Relaxed structures: amorphous SiO2/HfO2 with an oxide layer of 50% Gd and 50% Sn

Each slab has the added oxide between SiO2 below and HfO2 above. Learned potentials melted, quenched and relaxed it. DFT then relaxed only its middle, for up to 12 steps.

A slab (Gd4Hf24O110Si24Sn4), relaxed in r2SCAN:
166
Lattice="10.5 0 0 0 10.5 0 0 0 29" pbc="T T F"
O 2.688 8.373 5.106
O 5.634 8.903 5.145
O 8.114 7.74 5.203
O 8.917 5.226 5.438
O 0.233 7.231 5.427
O 9.83 2.774 5.65
O 2.514 5.866 5.776
Si 4.132 8.754 5.808
O 1.936 1.716 5.926
O 7.098 3.295 5.854
Si 9.237 6.753 5.866
Si 7.04 8.724 5.95
Si 1.753 7.309 5.953
O 4.581 2.198 6.115
O 4.945 4.82 6.096
Si 8.638 3.799 6.151
O 7.721 10.191 6.169
O 3.812 10.216 6.415
O 10.269 0.332 6.522
Si 0.407 1.832 6.478
Si 5.612 3.394 6.519
Si 3.354 1.25 6.627
Si 3.883 5.871 6.671
O 4.424 7.41 6.696
Si 8.854 0.055 7.281
O 9.16 6.843 7.489
O 6.888 8.104 7.471
O 1.863 7.658 7.573
O 8.757 3.938 7.778
O 0.353 2.418 8.016
O 8.46 1.379 8.131
O 5.71 3.415 8.124
O 3.043 1.366 8.195
O 3.432 5.638 8.226
Si 8.254 7.881 8.343
O 9.001 9.326 8.326
Si 9.342 2.672 8.609
Si 2.546 6.866 8.851
Si 3.831 1.148 9.642
O 3.509 7.968 9.577
Si 5.526 3.554 9.743
O 1.284 6.587 9.842
O 7.769 7.551 9.821
O 5.308 0.458 10.019
O 5.412 5.132 10.035
O 4.143 2.694 10.151
O 9.36 2.837 10.183
O 2.842 0.026 10.404
O 6.775 2.985 10.662
Si 3.296 8.995 10.814
Sn 6.787 6.277 10.901
O 8.334 5.099 10.953
Si 8.265 3.499 11.205
Si 0.981 7.013 11.383
Si 5.554 0.016 11.624
O 2.192 8.153 11.735
O 4.685 9.089 11.653
O 10.078 7.667 11.846
O 7.09 10.278 12.142
O 1.317 5.71 12.262
O 5.447 6.494 12.339
O 4.803 0.999 12.634
O 9.579 0.651 12.674
O 8.768 3.254 12.696
O 7.572 7.262 12.696
O 1.293 2.228 12.957
Gd 3.363 6.396 13.108
Si 9.107 7.608 13.179
Si 8.226 10.483 13.316
Gd 0.042 4.25 13.489
Si 0.386 0.995 13.556
Gd 3.469 2.345 13.551
O 4.051 4.399 13.736
Si 6.317 6.757 13.81
O 8.87 9.063 13.843
O 1.255 10.084 13.883
O 9.558 6.381 14.129
O 6.674 5.138 14.165
O 4.883 7.268 14.53
O 7.679 0.849 14.593
O 2.047 6.545 14.816
O 10.383 1.584 15.045
O 5.034 2.436 15.182
O 9.301 4.024 15.286
O 7.089 7.239 15.268
Hf 5.291 4.311 15.401
O 2.686 1.335 15.609
O 1.729 4.081 15.556
Sn 8.28 5.676 15.739
Sn 1.976 9.92 15.736
Hf 8.518 2.278 15.904
Gd 5.394 0.451 16.045
O 3.785 9.219 16.042
Si 2.285 5.593 16.053
O 3.922 5.455 16.346
Sn 1.227 2.349 16.529
O 7.085 3.916 16.484
Hf 5.158 7.603 16.618
O 6.323 9.2 17.056
O 7.178 1.48 17.237
O 9.138 6.374 17.304
O 9.955 2.33 17.389
O 1.609 6.212 17.354
O 1.219 10.388 17.468
O 6.331 6.5 17.762
O 4.877 0.598 18.169
O 1.748 3.186 18.277
O 4.04 7.465 18.379
O 8.911 10.069 18.421
O 5.038 3.665 18.492
Hf 6.911 3.012 18.593
O 8.64 3.859 18.773
Hf 6.997 10.083 18.758
Hf 8.954 6.387 19.226
Hf 1.701 6.759 19.201
Hf 0.111 9.99 19.235
O 10.461 7.882 19.271
Hf 10.338 3.223 19.384
Hf 3.416 3.27 19.41
Hf 3.765 10.052 19.419
O 0.164 5.295 19.642
Hf 5.779 6.974 19.57
O 7.616 8.119 19.714
O 7.178 1.439 19.821
O 2.251 8.743 19.847
O 5.444 9.047 19.811
O 0.144 1.363 19.904
O 2.949 1.387 19.92
O 2.739 5.086 19.918
O 7.187 5.406 19.94
O 3.824 3.279 21.496
O 9.076 3.271 21.499
O 3.831 6.771 21.496
O 9.079 6.774 21.496
O 3.829 10.269 21.499
O 9.079 10.271 21.498
O 1.3 3.272 21.694
O 6.55 3.273 21.693
O 1.306 6.774 21.688
O 6.554 6.774 21.695
O 1.303 10.273 21.694
O 6.553 10.271 21.69
Hf 2.416 1.523 21.983
Hf 7.667 1.523 21.982
Hf 2.418 5.023 21.98
Hf 7.666 5.023 21.982
Hf 2.422 8.524 21.982
Hf 7.671 8.523 21.983
Hf 5.079 3.273 23.08
Hf 10.33 3.271 23.082
Hf 5.084 6.772 23.082
Hf 10.336 6.772 23.078
Hf 5.087 10.271 23.08
Hf 10.334 10.27 23.082
O 0.979 1.521 23.509
O 3.79 1.528 23.451
O 6.229 1.521 23.505
O 9.038 1.523 23.455
O 0.98 5.023 23.503
O 3.787 5.026 23.457
O 6.228 5.021 23.506
O 9.039 5.026 23.453
O 0.986 8.521 23.505
O 3.795 8.522 23.456
O 6.236 8.524 23.508
O 9.045 8.524 23.456

A slab (Gd4Hf24O110Si24Sn4), relaxed in r2SCAN:
166
Lattice="10.5 0 0 0 10.5 0 0 0 30" pbc="T T F"
O 8.064 9.692 5.483
O 6.904 7.275 5.724
O 8.141 2.042 5.924
O 1.685 6.778 5.994
O 9.667 7.594 5.999
O 1.143 9.414 5.988
O 4.306 6.373 6.121
Si 8.178 8.204 6.188
O 1.596 1.596 6.302
O 2.412 4.269 6.362
Si 8.206 0.493 6.478
Si 0.683 7.931 6.522
Si 2.838 5.842 6.648
O 10.346 3.455 6.677
Si 5.647 7.048 6.777
Si 0.858 0.258 6.87
Si 1.409 3.101 6.935
O 9.749 0.4 6.992
Si 8.802 3.103 7.001
O 8.108 4.556 7.176
O 5.395 8.51 7.506
O 6.993 0.261 7.573
O 7.948 8.412 7.809
O 6.148 6.028 7.925
O 2.857 6.079 8.242
O 0.767 7.976 8.152
Si 6.639 9.309 8.241
O 8.52 2.298 8.397
O 1.36 10.481 8.393
O 1.627 2.932 8.522
Si 7.375 5.182 8.493
Si 0.899 9.18 9.243
O 6.852 3.969 9.427
O 8.29 6.039 9.518
Si 7.623 2.599 9.7
Si 2.689 5.498 9.73
O 6.3 9.495 9.789
O 6.483 1.54 10.045
Si 1.968 3.353 10.022
O 3.479 4.079 9.972
O 1.212 4.863 10.043
O 10.151 9.489 10.221
O 2.142 8.825 10.299
Si 6.601 0.167 10.868
O 3.091 6.468 10.943
O 8.57 2.778 11.028
Si 8.074 6.151 11.12
O 1.747 2.357 11.197
O 7.033 7.336 11.434
Si 3.007 8.032 11.398
O 8.087 10.49 11.415
O 4.585 8.386 11.56
O 9.572 6.148 11.748
Si 9.593 9.987 11.688
O 7.323 4.906 11.873
O 5.606 0.294 12.136
Si 8.033 3.555 12.345
Si 5.749 7.563 12.406
O 10.393 0.571 12.528
O 9.438 8.664 12.636
O 1.19 4.766 12.906
O 2.392 7.888 12.915
Si 10.221 5.396 13.024
Gd 0.843 2.38 13.159
O 7.076 2.646 13.243
O 9.341 3.981 13.234
O 5.091 6.332 13.165
O 6.32 8.641 13.517
Gd 3.105 5.628 13.56
Si 5.539 10.057 13.578
O 4.043 9.863 14.084
O 10.1 6.36 14.319
Sn 9.88 8.289 14.454
Si 6.482 2.136 14.643
O 6.394 0.483 14.656
O 2.495 1.8 14.668
O 5.01 2.753 14.819
Hf 2.651 8.719 14.872
O 0.833 9.539 15.113
O 0.023 2.674 15.288
O 2.262 6.786 15.29
Si 3.554 2.673 15.535
O 3.025 4.234 15.507
O 7.479 2.365 15.871
O 8.682 8.542 15.974
O 7.955 5.319 16.13
Gd 1.133 1.021 16.376
Hf 9.115 3.579 16.408
O 3.27 9.085 16.68
Gd 7.771 0.082 16.847
Sn 2.124 5.524 16.933
O 3.58 1.896 16.984
O 0.116 4.913 16.964
Sn 7.595 7.032 16.985
O 6.339 8.643 17.066
O 9.553 1.519 17.204
O 3.951 6.442 17.386
Hf 4.524 8.398 18.002
O 6.314 0.649 18.367
O 8.531 3.688 18.433
O 2.909 4.229 18.369
O 1.218 6.536 18.538
O 6.215 6.561 18.545
O 1.082 0.421 18.551
O 8.758 6.958 18.675
Sn 4.659 1.675 18.761
O 5.594 3.527 18.826
O 0.447 3.371 19.047
Hf 10.016 5.253 18.999
O 8.707 10.3 18.99
Hf 4.565 5.33 19.065
O 3.89 10.155 19.132
Hf 9.935 1.559 19.186
O 3.887 7.468 19.69
O 3.211 1.953 20.082
Hf 7.279 3.527 20.149
Hf 2.154 0.063 20.173
Hf 7.208 0.148 20.22
Hf 2.051 3.582 20.218
Hf 7.341 6.824 20.23
Hf 2.098 6.952 20.306
O 8.437 1.878 20.486
O 8.537 5.165 20.482
O 3.284 5.18 20.621
O 6.559 8.731 20.579
O 5.941 1.741 20.7
O 0.722 5.328 20.719
O 6.021 5.287 20.711
O 1.252 8.777 20.657
O 0.815 1.604 20.788
O 7.253 0.001 22.37
O 2.004 3.502 22.363
O 7.26 3.499 22.371
O 2.008 6.998 22.363
O 7.259 6.992 22.368
O 2.004 10.495 22.362
O 4.728 0.001 22.565
O 4.729 3.498 22.556
O 9.98 3.502 22.567
O 4.732 6.998 22.565
O 9.981 7.001 22.56
O 9.974 10.498 22.555
Hf 0.59 1.748 22.843
Hf 0.595 5.252 22.848
Hf 0.594 8.752 22.845
Hf 5.844 1.75 22.854
Hf 5.846 5.247 22.851
Hf 5.842 8.749 22.851
Hf 3.256 3.497 23.947
Hf 3.253 10.498 23.95
Hf 8.508 3.499 23.958
Hf 3.256 6.997 23.951
Hf 8.509 6.998 23.953
Hf 8.508 10.497 23.952
O 1.957 1.748 24.316
O 7.21 1.752 24.33
O 7.211 5.248 24.329
O 1.958 5.253 24.326
O 7.213 8.748 24.321
O 1.961 8.75 24.32
O 9.652 1.744 24.371
O 4.399 1.753 24.375
O 4.401 5.244 24.37
O 9.654 5.253 24.376
O 4.402 8.747 24.375
O 9.655 8.751 24.373

A slab (Gd4Hf24O110Si24Sn4), relaxed in r2SCAN:
166
Lattice="10.5 0 0 0 10.5 0 0 0 29" pbc="T T F"
O 3.106 8.949 5.065
O 0.48 10.253 5.094
O 5.95 8.423 5.216
O 4.925 0.256 5.546
Si 4.584 9.181 5.743
O 8.492 9.428 5.653
O 8.967 1.576 5.794
Si 1.683 9.349 5.788
O 7.892 6.78 5.891
Si 9.61 0.079 5.972
Si 7.364 8.308 6.06
O 0.907 7.991 6.181
O 6.48 2.259 6.309
O 8.209 4.13 6.484
O 10.202 5.732 6.604
Si 5.309 1.259 6.75
Si 8.014 2.541 6.716
Si 8.597 5.654 6.835
O 3.987 2.076 7.118
O 2.145 10.183 7.1
Si 0.682 6.831 7.26
O 4.511 8.769 7.337
O 10.131 0.107 7.53
O 2.105 6.207 7.631
O 7.072 8.589 7.644
O 5.833 0.377 8.012
Si 1.116 0.447 8.093
O 1.533 2.036 8.078
O 8.243 2.182 8.288
Si 3.064 2.583 8.316
Si 5.747 9.278 8.282
O 3.358 4.165 8.384
O 8.265 6.064 8.385
O 0.012 7.313 8.664
Si 2.675 5.5 8.951
O 3.734 6.681 9.49
Si 9.175 6.857 9.462
O 3.506 1.56 9.555
O 1.359 10.434 9.603
Si 8.203 1.834 9.901
O 5.982 8.928 9.852
O 8.53 8.194 10.047
O 7.764 0.26 10.141
Si 2.778 0.296 10.293
O 1.825 5.146 10.308
O 9.713 2.108 10.356
O 3.596 9.395 10.391
O 9.54 5.806 10.617
Si 7.438 9.248 10.593
O 7.031 2.752 10.741
Si 3.67 7.789 10.691
O 2.237 7.501 11.452
O 2.436 0.917 11.759
Si 1.964 5.924 11.77
O 4.798 7.345 11.796
O 4.602 2.562 11.992
Si 6.117 3.186 12.018
Si 9.573 5.435 12.194
O 7.349 8.866 12.185
Gd 0.042 2.106 12.276
O 5.845 4.803 12.278
O 9.376 3.908 12.544
O 8.773 0.899 12.551
O 3.274 5.368 12.572
O 0.65 5.742 12.672
Si 4.798 5.985 12.746
Si 3.526 1.619 12.794
O 8.539 6.473 12.894
Si 8.341 8.067 13.224
O 9.815 8.757 13.174
O 6.776 2.555 13.427
O 4.433 0.494 13.528
Si 8.033 1.515 13.78
O 2.551 2.421 13.798
O 5.002 6.653 14.219
Gd 3.693 9.049 14.475
O 1.76 10.209 14.455
O 9.299 2.073 14.747
O 1.996 7.497 14.706
O 7.782 8.094 14.749
Sn 0.387 8.839 14.794
O 7.317 0.55 14.929
Gd 5.284 1.715 15.389
Sn 1.498 5.843 15.743
O 10.258 7.016 15.722
Gd 1.936 1.795 15.866
O 0.701 4.04 15.991
O 7.004 5.32 16.036
O 3.748 0.178 16.104
O 3.432 5.42 16.27
Sn 5.206 6.385 16.261
Sn 8.308 6.868 16.251
O 10.17 10.016 16.309
Hf 8.559 1.248 16.407
O 3.813 2.805 16.515
O 4.109 8.141 16.546
O 6.883 2.381 16.758
O 6.57 7.63 17.179
O 9.139 2.701 17.758
O 8.932 5.406 17.772
O 1.479 5.628 17.843
Hf 3.548 9.631 17.782
O 1.756 0.319 17.895
O 5.357 4.867 17.91
O 8.941 8.089 17.873
Hf 7.198 4.124 17.988
Hf 3.463 4.183 18.037
O 1.756 2.935 18.069
O 5.481 10.268 18.149
O 8.639 0.124 18.152
Hf 0.098 4.06 18.216
Hf 0.164 9.315 18.339
O 2.033 8.318 18.395
Hf 7.179 9.096 18.511
O 3.844 2.507 19.35
O 6.996 2.488 19.366
Hf 1.895 1.514 19.549
Hf 5.391 1.238 19.612
Hf 8.823 1.53 19.634
Hf 1.692 6.642 19.581
Hf 8.775 6.608 19.587
O 0.063 2.594 19.802
O 7.485 5.026 19.837
O 3.218 5.281 19.806
O 10.498 7.823 19.76
O 3.547 0 19.887
O 0.101 0.059 19.926
O 0.1 5.264 19.947
O 7.297 7.864 19.933
O 7.121 0.052 20.087
O 1.85 1.149 21.634
O 5.351 1.149 21.637
O 8.851 1.15 21.637
O 1.852 6.401 21.643
O 5.351 6.396 21.64
O 8.855 6.401 21.64
O 1.855 3.873 21.832
O 5.353 3.87 21.834
O 8.854 3.873 21.837
O 1.854 9.121 21.835
O 5.354 9.12 21.832
O 8.853 9.121 21.834
Hf 0.104 4.988 22.125
Hf 3.604 4.987 22.122
Hf 7.104 4.985 22.122
Hf 0.102 10.236 22.118
Hf 3.605 10.234 22.117
Hf 7.105 10.236 22.12
Hf 1.854 2.398 23.22
Hf 5.353 2.398 23.223
Hf 8.854 2.398 23.223
Hf 5.353 7.649 23.224
Hf 8.853 7.65 23.224
Hf 1.853 7.651 23.227
O 0.103 1.103 23.59
O 3.603 1.103 23.588
O 7.104 1.102 23.594
O 0.106 3.543 23.647
O 3.603 3.544 23.648
O 7.102 3.544 23.649
O 0.102 6.355 23.598
O 3.605 6.353 23.596
O 7.104 6.353 23.593
O 0.103 8.797 23.647
O 3.604 8.795 23.648
O 7.102 8.795 23.648

A slab (Gd4Hf24O110Si24Sn4), relaxed in r2SCAN:
166
Lattice="10.5 0 0 0 10.5 0 0 0 29" pbc="T T F"
O 5.563 3.87 5.078
O 8.309 4.967 5.092
O 2.836 3.386 5.312
O 0.028 6.51 5.351
O 0.514 9.245 5.467
O 0.252 3.848 5.575
O 1.137 1.319 5.769
Si 7.028 4.199 5.779
Si 9.777 5.136 5.814
O 6.629 0.207 5.972
O 9.182 0.542 5.991
O 7.637 2.713 5.988
Si 1.472 2.885 6.048
Si 4.324 3.213 5.954
O 4.456 1.588 6.082
O 4.326 9.26 6.131
Si 0.607 7.782 6.181
Si 0.201 0.11 6.302
Si 5.103 0.162 6.524
Si 7.81 1.194 6.487
O 2.194 7.564 6.5
O 6.644 5.121 7.074
Si 3.623 8.075 7.07
O 4.559 6.758 7.284
O 4.365 4.037 7.376
O 9.522 5.233 7.401
O 10.154 7.907 7.505
O 1.792 2.909 7.64
Si 5.218 5.362 7.843
O 0.399 10.289 7.924
O 5.194 0.178 8.132
O 7.838 1.337 8.089
O 3.38 8.829 8.496
Si 10.381 8.952 8.737
Si 9.363 4.646 8.89
Si 1.53 3.651 9.029
O 10.429 3.461 9.234
O 8.005 3.816 9.177
O 1.691 5.288 9.182
Si 4.498 9.76 9.281
Si 7.771 2.219 9.423
O 5.098 5.434 9.445
O 0.852 7.977 9.655
O 9.686 5.901 9.848
O 9.217 9.497 9.753
O 5.674 8.81 9.909
O 2.326 2.671 10.069
Si 0.746 6.398 10.064
O 6.357 2.179 10.171
O 3.901 0.138 10.494
O 0.636 0.546 10.546
O 8.785 1.582 10.554
Si 9.583 0.156 10.838
Si 1.602 1.684 11.135
Si 4.778 5.443 11.055
Si 5.838 8.358 11.462
Si 6.024 2.784 11.638
O 3.378 4.912 11.619
O 1.112 6.237 11.601
O 5.124 6.907 11.639
O 5.844 4.38 11.659
O 0.757 2.76 12.028
O 7.341 8.42 11.97
O 4.721 1.984 12.061
Si 4.167 0.427 12.161
O 2.481 0.886 12.273
O 4.963 9.428 12.384
O 9.333 10.437 12.419
Sn 1.651 4.633 12.625
O 7.042 2.607 12.858
Gd 9.179 2.557 12.972
O 9.982 4.673 13.165
O 9.659 7.462 13.471
Sn 8.358 8.95 13.604
O 2.607 3.327 13.825
O 4.166 0.523 13.944
Si 10.041 6.037 14.097
O 1.238 5.921 14.333
Sn 2.455 1.433 14.391
O 7.241 10.493 14.375
Gd 4.979 3.315 14.637
O 1.559 10.247 14.651
O 6.28 4.89 14.947
O 7.049 7.952 14.882
O 9.425 2.241 15.106
Gd 5.181 9.317 15.083
O 3.641 7.79 15.267
O 9.57 9.703 15.365
O 9.203 5.712 15.458
Si 0.657 9.549 15.737
Hf 8.129 0.921 15.872
O 3.413 4.769 15.92
Hf 2.438 6.483 15.882
O 3.365 2.048 16.039
O 6.369 2.037 16.016
Hf 7.077 6.267 15.986
O 0.796 7.99 16.187
Gd 9.835 3.866 16.863
O 5.469 6.666 17.227
O 1.299 5.096 17.255
O 4.888 9.811 17.326
O 0.695 10.218 17.257
Hf 2.741 3.397 17.387
O 7.717 4.757 17.389
O 0.964 2.446 17.497
O 8.207 10.136 17.474
O 8.447 2.205 17.611
Sn 6.622 3.076 17.747
O 8.25 7.26 17.684
O 4.762 3.729 17.805
Hf 9.691 8.617 17.75
O 3.246 6.803 18.605
Hf 4.927 8.209 18.584
Hf 1.036 0.917 18.898
O 2.969 1.656 18.862
O 0.176 7.419 18.919
Hf 4.605 0.514 19.016
Hf 4.725 5.376 18.99
O 6.351 1.582 19.074
Hf 1.262 5.866 19.102
Hf 7.982 5.864 19.117
Hf 8.315 0.762 19.152
O 9.875 4.824 19.253
O 2.873 4.39 19.436
O 9.806 9.74 19.45
O 6.56 4.317 19.525
O 6.18 6.82 19.541
O 3.339 9.441 19.462
O 6.191 9.517 19.543
O 9.962 1.782 19.59
O 1.174 0.266 21.12
O 4.679 0.263 21.119
O 8.177 0.267 21.12
O 1.183 5.516 21.133
O 4.682 5.515 21.133
O 8.184 5.52 21.139
O 1.178 2.989 21.324
O 4.681 2.988 21.321
O 8.18 2.992 21.328
O 1.182 8.236 21.317
O 4.68 8.234 21.317
O 8.181 8.239 21.325
Hf 2.93 4.104 21.613
Hf 6.43 4.106 21.618
Hf 9.931 4.107 21.62
Hf 2.931 9.352 21.599
Hf 6.43 9.352 21.603
Hf 9.932 9.354 21.601
Hf 1.177 1.514 22.707
Hf 4.678 1.514 22.706
Hf 8.177 1.514 22.709
Hf 1.184 6.77 22.715
Hf 4.681 6.768 22.716
Hf 8.183 6.771 22.721
O 2.929 0.221 23.071
O 6.427 0.22 23.076
O 9.926 0.219 23.076
O 2.928 2.662 23.137
O 6.427 2.661 23.14
O 9.928 2.661 23.142
O 2.934 5.473 23.088
O 6.431 5.473 23.093
O 9.938 5.473 23.096
O 2.932 7.918 23.136
O 6.429 7.916 23.137
O 9.935 7.917 23.135

A slab (Gd4Hf24O110Si24Sn4), relaxed in r2SCAN:
166
Lattice="10.5 0 0 0 10.5 0 0 0 29" pbc="T T F"
O 8.124 0.929 5.097
O 7.974 6.078 5.241
O 9.106 3.44 5.297
O 7.489 8.835 5.314
O 5.513 0.102 5.41
O 0.269 1.223 5.369
Si 9.298 1.867 5.735
Si 7.098 10.354 5.758
O 2.879 0.58 5.909
O 4.642 2.486 6.002
Si 8.251 4.642 6.019
O 5.643 7.14 6.034
Si 7.268 7.373 5.994
O 6.774 4.021 6.219
O 1.047 9.253 6.173
Si 1.318 0.357 6.289
Si 4.408 0.924 6.293
O 4.247 4.987 6.256
O 2.831 7.26 6.353
Si 5.257 3.793 6.688
Si 4.265 6.544 6.676
Si 1.547 7.996 7.08
O 7.22 0.104 7.37
O 9.171 1.807 7.355
O 9.016 5.047 7.409
O 0.276 7.023 7.362
O 8.074 7.434 7.428
O 1.049 0.831 7.826
O 4.71 0.629 7.883
Si 9.333 6.546 7.982
O 5.75 8.758 8.187
O 5.366 3.629 8.301
O 4.401 6.579 8.298
Si 6.03 10.327 8.424
Si 10.263 1.562 8.507
O 2.059 8.61 8.487
O 2.837 3.448 8.86
O 0.222 3.009 9.019
Si 5.05 7.729 9.241
Si 4.329 3.578 9.559
O 9.333 6.808 9.583
O 9.787 0.581 9.698
Si 1.499 3.593 9.787
O 6.356 0.178 9.963
Si 2.443 8.719 10.029
O 1.262 5.166 10.077
O 4.052 8.707 10.099
O 5.997 7.003 10.293
O 4.757 2.224 10.397
O 1.635 10.002 10.567
O 4.286 4.697 10.708
O 2.019 7.474 10.949
Si 0.07 10.315 10.893
Si 5.953 1.355 11.004
Si 9.312 7.394 11.093
O 1.738 2.793 11.172
O 7.148 4.762 11.151
O 9.758 8.944 11.175
O 7.326 2.167 11.306
Si 1.372 6.083 11.389
O 9.611 3.806 11.547
Si 6.635 6.251 11.559
Si 8.053 3.558 11.767
O 7.926 7.202 11.877
O 10.373 6.494 11.964
O 0.145 0.799 12.173
O 5.416 0.804 12.463
Si 1.296 1.931 12.487
O 2.008 5.396 12.685
O 2.702 1.143 12.751
Gd 4.013 4.57 12.86
O 5.734 6.124 12.907
O 8.016 3.547 13.405
Si 4.121 1.105 13.463
O 0.838 2.819 13.717
Gd 10.152 4.628 13.697
O 4.523 2.588 14.088
O 3.997 10.402 14.542
Gd 7.159 2.027 14.709
O 8.502 6.007 14.74
O 6.98 10.067 14.937
O 4.084 5.4 15.031
Sn 1.387 8.397 14.956
O 0.824 6.255 15.219
Gd 6.312 6.268 15.156
O 6.365 4.053 15.653
O 10.076 8.499 15.99
Sn 5.208 10.096 16.048
O 8.785 1.196 16.134
O 9.734 4.259 16.114
O 5.643 1.523 16.241
O 2.61 3.535 16.249
Sn 8.409 9.567 16.236
Hf 4.646 3.286 16.305
Hf 2.521 5.607 16.255
Hf 9.505 6.377 16.405
O 5.324 8.13 16.396
O 7.799 7.566 16.634
O 2.474 7.696 16.643
Hf 9.348 2.704 17.346
O 4.064 4.959 17.731
O 1.282 5.104 17.829
O 7.274 9.882 17.864
O 7.776 3.69 18.042
O 4.288 9.982 17.951
O 1.118 10.12 17.975
O 0.675 2.341 18.056
O 4.109 2.363 18.111
Hf 2.362 3.312 18.377
O 9.282 6.162 18.448
Hf 5.915 8.284 18.374
Sn 2.482 8.697 18.429
O 6.413 6.492 18.956
O 4.101 7.531 19.037
O 9.148 1.575 19.102
Hf 7.787 5.027 19.447
O 1.242 7.485 19.356
Hf 0.577 0.691 19.508
Hf 4.156 0.862 19.577
Hf 4.466 5.631 19.572
Hf 0.55 5.76 19.565
Hf 7.667 0.369 19.653
O 6.044 1.494 19.74
O 2.361 1.843 19.849
O 2.543 4.663 20.008
O 5.933 4.364 20.126
O 6.083 9.42 20.075
O 2.645 9.834 20.092
O 9.491 9.823 20.107
O 9.571 4.368 20.159
O 0.748 0.378 21.708
O 4.248 0.385 21.705
O 7.748 0.385 21.707
O 0.752 5.627 21.712
O 4.249 5.636 21.71
O 7.748 5.637 21.712
O 0.75 3.102 21.903
O 4.249 3.11 21.906
O 7.752 3.111 21.9
O 0.749 8.351 21.893
O 4.25 8.358 21.907
O 7.748 8.358 21.905
Hf 2.499 4.223 22.195
Hf 6 4.227 22.191
Hf 9.503 4.225 22.194
Hf 2.498 9.472 22.186
Hf 5.998 9.475 22.192
Hf 9.5 9.474 22.188
Hf 0.748 1.634 23.293
Hf 4.248 1.637 23.291
Hf 7.749 1.641 23.289
Hf 0.749 6.889 23.292
Hf 4.248 6.887 23.296
Hf 7.748 6.89 23.297
O 2.498 0.342 23.659
O 5.996 0.347 23.662
O 9.498 0.344 23.66
O 2.497 2.784 23.723
O 6.001 2.787 23.715
O 9.499 2.786 23.72
O 2.502 5.594 23.666
O 5.997 5.596 23.665
O 9.499 5.596 23.665
O 2.494 8.036 23.718
O 5.999 8.038 23.724
O 9.503 8.038 23.716
